Relaxed surfaces of InAl3As4 (I-42m)

Miller indices refer to the conventional cell with roughly a = 5.8 Å, c = 11.5 Å. A slab's termination, or an adsorbate's site, needn't be the most stable one. Unless it was free, the lattice is the bulk crystal's, which may come from another functional.

A (110) slab (9 Al, 12 As and 3 In atoms), relaxed in r2SCAN+rVV10 with the first 8 atoms held:
24
Lattice="7.0524 0 0 -2.3401 6.6529 0 0 0 24.6376" pbc="T T F"
As 3.581 2.459 11.246
Al 3.526 0 11.353
Al -1.17 3.326 11.353
As -1.115 5.785 11.46
Al 0 0 13.391
As -0.108 2.444 13.391
In 2.356 3.326 13.391
As 2.371 5.944 13.391
As -1.218 5.858 6.932
As 3.437 2.561 7.117
Al 3.183 0.215 7.732
Al 5.566 3.579 7.732
Al 2.4 3.296 9.226
In -2.304 6.627 9.233
As 0.044 2.596 9.334
As 2.278 5.75 9.334
As -1.085 5.764 15.309
Al -1.134 3.308 15.49
Al 1.216 6.625 15.49
As 3.601 2.445 15.553
In 6.735 0.225 17.041
Al 2.014 3.568 16.98
As -0.126 2.724 17.658
As 2.1 5.868 17.658

A (102) slab (15 Al, 20 As and 5 In atoms), relaxed in r2SCAN+rVV10:
40
Lattice="5.7649 0 0 0 16.2915 0 0 0 22.6801" pbc="T T F"
As 1.545 8.164 6.931
As 1.255 4.202 7.041
As 1.374 12.18 7.149
As 1.339 16.148 7.051
In 2.58 2.053 7.66
Al 2.562 6.122 7.72
Al 2.582 10.183 7.737
Al 2.562 14.19 7.777
Al 0.137 4.07 9.232
In 0.162 8.145 9.205
As 4.519 14.239 9.202
Al 0.143 16.27 9.198
As 4.39 6.016 9.313
As 4.375 10.259 9.341
Al 0.128 12.195 9.263
As 4.54 2.017 9.368
As 1.603 4.071 11.242
As 1.441 0.086 11.307
Al 2.994 2.026 11.301
Al 3.004 6.092 11.34
In 2.981 14.238 11.34
As 1.603 8.113 11.438
Al 2.994 10.158 11.379
As 1.441 12.098 11.373
As 4.375 1.925 13.339
As 4.54 10.167 13.313
As 4.39 6.168 13.367
Al 0.137 8.114 13.448
Al 0.128 16.281 13.418
In 0.162 4.039 13.475
Al 0.143 12.205 13.482
As 4.519 14.236 13.478
Al 2.582 2.001 14.943
Al 2.562 14.286 14.904
Al 2.562 6.061 14.96
In 2.58 10.131 15.02
As 1.374 0.004 15.531
As 1.255 7.981 15.639
As 1.339 12.328 15.629
As 1.545 4.02 15.749

A (103) slab (24 Al, 32 As and 8 In atoms), relaxed in r2SCAN+rVV10 with the first 22 atoms held:
64
Lattice="10.7798 0 0 3.083 11.1099 0 0 0 27.1159" pbc="T T F"
As 4.533 0.316 11.552
As 6.074 5.871 11.552
In 7.686 3.85 11.961
In 9.228 9.405 11.961
As 10.11 4.751 12.37
As 11.651 10.306 12.37
Al 11.535 2.782 12.759
Al 13.076 8.337 12.759
As 3.072 3.556 13.065
As 4.613 9.111 13.065
Al 4.603 1.714 13.558
Al 6.145 7.269 13.558
As 6.865 2.504 14.051
As 8.407 8.059 14.051
Al 8.452 0.646 14.356
Al 9.993 6.201 14.356
As 10.688 1.599 14.746
As 12.229 7.154 14.746
In 3.062 5.133 15.155
In 4.603 10.688 15.155
As 3.944 0.48 15.564
As 5.485 6.035 15.564
As 5.384 0.243 7.471
As 6.213 5.087 7.849
Al 3.054 0.053 7.996
As 10.681 4.546 8.093
As 12.153 10.322 8.139
In 1.585 2.419 8.468
Al 8.332 3.962 8.519
Al 9.836 9.634 8.475
As 4.317 3.742 9.006
In 2.866 8.513 9.129
As 5.426 9.079 9.114
Al 5.409 1.589 9.549
Al 6.763 6.941 9.472
As 9.132 7.722 9.8
As 7.737 2.155 9.974
Al 10.735 5.828 10.216
Al 9.322 0.367 10.335
As 0.778 1.284 10.821
As 2.203 6.703 10.848
Al 3.897 4.889 11.132
Al 5.363 10.495 11.2
Al 8.514 9.632 15.918
Al 6.823 4.07 15.974
As 9.175 4.807 16.27
As 10.805 10.441 16.303
Al 12.349 8.546 16.809
Al 10.542 2.843 16.87
As 2.056 3.696 17.148
As 3.898 9.225 17.303
Al 3.777 2.028 17.558
Al 5.5 7.297 17.644
In 9.686 6.661 18.02
As 7.737 8.44 18.006
As 5.855 3.275 18.072
In 7.431 0.782 18.602
Al 2.692 5.524 18.556
Al 0.941 0.124 18.681
As 9.925 1.747 19
As 11.945 7.393 18.994
Al 8.04 10.632 19.096
As 5.04 5.397 19.265
As 3.052 0.881 19.631

A (211) slab (15 Al, 20 As and 5 In atoms), relaxed in r2SCAN+rVV10 with the first 14 atoms held:
40
Lattice="7.0524 0 0 -0.0161 10.7798 0 0 0 26.558" pbc="T T F"
As 5.921 3.152 11.173
Al 7.036 9.238 11.573
As 4.695 9.894 11.841
Al 5.866 5.388 12.202
As 3.565 6.151 12.628
In 4.696 1.538 12.831
As 2.232 2.355 13.164
Al 3.51 8.468 13.459
As 1.209 9.311 13.689
Al 2.34 4.617 14.088
As -0.001 5.273 14.356
Al 1.17 0.767 14.717
As 5.921 1.53 15.144
In 7.036 7.697 15.346
As 5.682 4.706 7.344
As 4.367 0.798 7.898
Al 0.572 3.469 7.94
In 6.912 0.887 8.124
As 3.459 7.86 8.396
Al 5.467 6.628 8.772
Al 4.67 3.028 8.92
As 2.403 3.812 9.463
Al 3.618 9.997 9.599
As 1.265 10.711 10.127
In 2.418 6.315 10.225
As 6.96 6.974 10.679
Al 1.182 2.267 10.962
As 4.599 8.595 15.58
Al 5.904 3.835 16.03
As 3.62 4.762 16.259
Al 4.734 10.736 16.698
As 2.34 0.719 16.951
Al 3.756 7.065 17.225
In 1.934 3.263 17.539
As 1.426 7.643 17.641
Al 0.763 9.911 17.976
As 6.65 3.877 18.419
Al 6.721 6.298 18.523
As 5.633 10.107 18.947
As 4.94 7.711 19.316
